Relaxed surfaces of Pb5V2Cr2O16 (C2)

Miller indices refer to the conventional cell with roughly a = 9.3 Å, b = 6.0 Å, c = 14.9 Å, beta = 116.3°. A slab's termination, or an adsorbate's site, needn't be the most stable one. Unless it was free, the lattice is the bulk crystal's, which may come from another functional.

A (001) slab (2 Cr, 16 O, 5 Pb and 2 V atoms), relaxed in r2SCAN+rVV10 with the first 10 atoms held:
25
Lattice="5.586 0 0 -2.2433 5.1157 0 0 0 26.2782" pbc="T T F"
V 2.962 2.248 11.227
O -0.975 2.718 11.465
O 2.883 0.665 11.883
O 1.905 3.337 12.015
Pb 5.229 0.423 12.442
Pb 0.199 3.729 13.994
O 4.149 1.903 14.298
O 1.441 1.688 14.465
O 2.6 4.009 14.826
Cr 2.789 2.401 15.101
Pb 2.963 1.877 7.41
O 1.399 0.15 7.716
O 1.936 4.976 7.813
O -0.353 2.259 8.381
V -0.03 0.576 8.534
O 2.467 2.158 9.581
Pb 0.316 4.03 9.811
O 0.135 0.014 10.146
O -0.141 3.957 16.283
O 2.909 2.033 16.69
Cr 0.323 4.145 17.85
O 1.892 4.551 17.958
O 1.657 0.164 18.627
O 0.213 2.7 18.656
Pb 2.541 2.285 18.87

A (100) slab (6 Cr, 48 O, 15 Pb and 6 V atoms), relaxed in r2SCAN+rVV10 with the first 31 atoms held:
75
Lattice="6.111 0 0 0 14.8007 0 0 0 27.6586" pbc="T T F"
O 0.78 9.457 11.397
Pb 3.231 1.632 11.473
O 0.126 12.116 11.473
Pb 0.175 6.956 11.993
O 3.182 11.272 11.993
Pb 0.159 14.446 11.989
O 3.311 3.875 12.148
O 3.835 13.931 12.069
O 3.862 6.519 12.191
V 3.503 12.569 13.047
Cr 3.535 5.174 13.101
O 4.779 1.556 13.505
O 4.798 9.032 13.499
O 2.201 1.099 13.615
O 2.134 8.515 13.604
Pb 0.489 10.659 13.829
O 2.201 5.417 14.044
O 2.134 12.802 14.055
O 4.779 4.961 14.153
O 4.798 12.285 14.159
Cr 3.535 1.342 14.558
V 3.503 8.748 14.611
O 3.311 2.642 15.511
O 3.862 14.798 15.468
O 3.835 7.386 15.59
Pb 0.159 6.871 15.669
O 3.182 10.045 15.665
Pb 0.175 14.361 15.665
Pb 3.231 4.885 16.186
O 0.126 9.201 16.186
O 0.78 11.86 16.261
Pb 0.398 10.875 7.501
Pb 0.219 3.362 7.635
O 0.683 1.148 7.836
O 0.169 13.185 7.929
O 0.425 5.865 8.023
O 0.797 8.522 7.997
V 0.462 14.588 8.827
Cr 0.55 7.206 8.937
O 1.773 11.09 9.328
O 5.215 10.616 9.379
O 1.646 3.594 9.455
O 5.168 3.162 9.636
O 5.302 7.385 9.875
Pb 3.593 12.797 9.886
O 1.791 14.362 9.941
O 5.227 14.791 9.901
O 1.767 7.054 10.063
V 0.456 10.819 10.434
Cr 0.426 3.391 10.553
Pb 3.205 8.834 11.33
O 0.767 2.043 11.426
O 0.251 4.663 11.531
O 0.251 1.853 16.128
O 0.767 4.474 16.232
Pb 3.205 12.483 16.328
Cr 0.426 3.126 17.106
V 0.456 10.499 17.225
O 1.767 14.264 17.595
O 1.791 6.955 17.717
O 5.227 6.527 17.758
Pb 3.593 8.52 17.773
O 5.302 13.932 17.784
O 5.168 3.354 18.023
O 1.646 2.923 18.203
O 1.773 10.227 18.33
O 5.215 10.702 18.279
Cr 0.55 14.111 18.721
V 0.462 6.73 18.832
O 0.425 0.652 19.635
O 0.169 8.132 19.73
O 0.797 12.796 19.662
O 0.683 5.369 19.822
Pb 0.219 3.155 20.023
Pb 0.398 10.442 20.157

A (001) slab (2 Cr, 16 O, 5 Pb and 2 V atoms), relaxed in r2SCAN+rVV10:
25
Lattice="5.586 0 0 -2.2433 5.1157 0 0 0 28.2141" pbc="T T F"
O -0.142 0.45 7.422
Cr 0.173 0.434 8.956
O 1.741 0.916 9.254
O 3.42 3.988 9.568
O 4.732 1.479 9.775
Pb 0.086 3.704 10.197
Pb 2.916 1.875 11.385
O -0.862 5.04 11.979
O 1.857 5.005 12.129
O -0.124 2.286 12.395
V -0.033 0.583 12.726
O 2.623 2.241 13.849
Pb 0.385 4.025 14.107
O 0.096 0.242 14.365
V 2.987 2.26 15.488
O -1.002 2.86 15.819
O 2.935 0.65 16.085
O 1.816 3.29 16.235
Pb 5.23 0.363 16.829
Pb 0.212 3.622 18.017
O 4.137 1.867 18.439
O 1.376 1.673 18.646
O 2.58 4.018 18.96
Cr 2.768 2.389 19.258
O 2.91 2.106 20.792

A (001) slab (4 Cr, 32 O, 10 Pb and 4 V atoms), relaxed in r2SCAN+rVV10 with the first 27 atoms held:
50
Lattice="5.586 0 0 -2.2433 5.1157 0 0 0 39.5481" pbc="T T F"
Pb 5.229 0.423 12.442
Pb 0.199 3.729 13.994
O 4.149 1.903 14.298
O 1.441 1.688 14.465
O 2.6 4.009 14.826
Cr 2.789 2.401 15.101
O -0.081 4.009 16.304
O 2.9 2.061 16.688
Cr 0.275 4.044 17.891
O 1.824 4.517 18.166
O 0.163 2.523 18.527
O -0.728 5.09 18.694
Pb 2.531 2.205 18.998
Pb 5.313 0.369 20.55
O 1.487 3.61 20.977
O -1.353 3.433 21.109
O 2.077 0.724 21.527
V 0.065 4.141 21.765
O 4.818 0.652 22.868
Pb 2.708 2.465 23.131
O 0.2 3.67 23.394
V -0.282 0.718 24.497
O 1.366 1.188 24.735
O 2.982 4.25 25.153
O 4.247 1.807 25.285
Pb -0.258 4.009 25.712
Pb 2.541 2.199 27.264
Pb 2.958 1.877 7.412
O 1.399 0.146 7.721
O 1.932 4.973 7.814
O -0.358 2.256 8.382
V -0.032 0.571 8.536
O 2.452 2.172 9.577
Pb 0.327 4.021 9.799
O 0.124 0.009 10.145
V 2.963 2.256 11.225
O -0.978 2.707 11.462
O 2.879 0.683 11.887
O 1.915 3.334 12.024
O 0.904 0.36 27.533
O 3.795 0.135 27.711
O -0.645 2.45 28.103
Cr 5.138 0.844 28.348
O 2.205 2.385 29.555
O 5.267 0.452 29.932
Cr 2.694 2.578 31.114
O 4.264 2.983 31.199
O 2.594 1.135 31.925
O 1.796 3.715 31.9
Pb 4.928 0.724 32.114
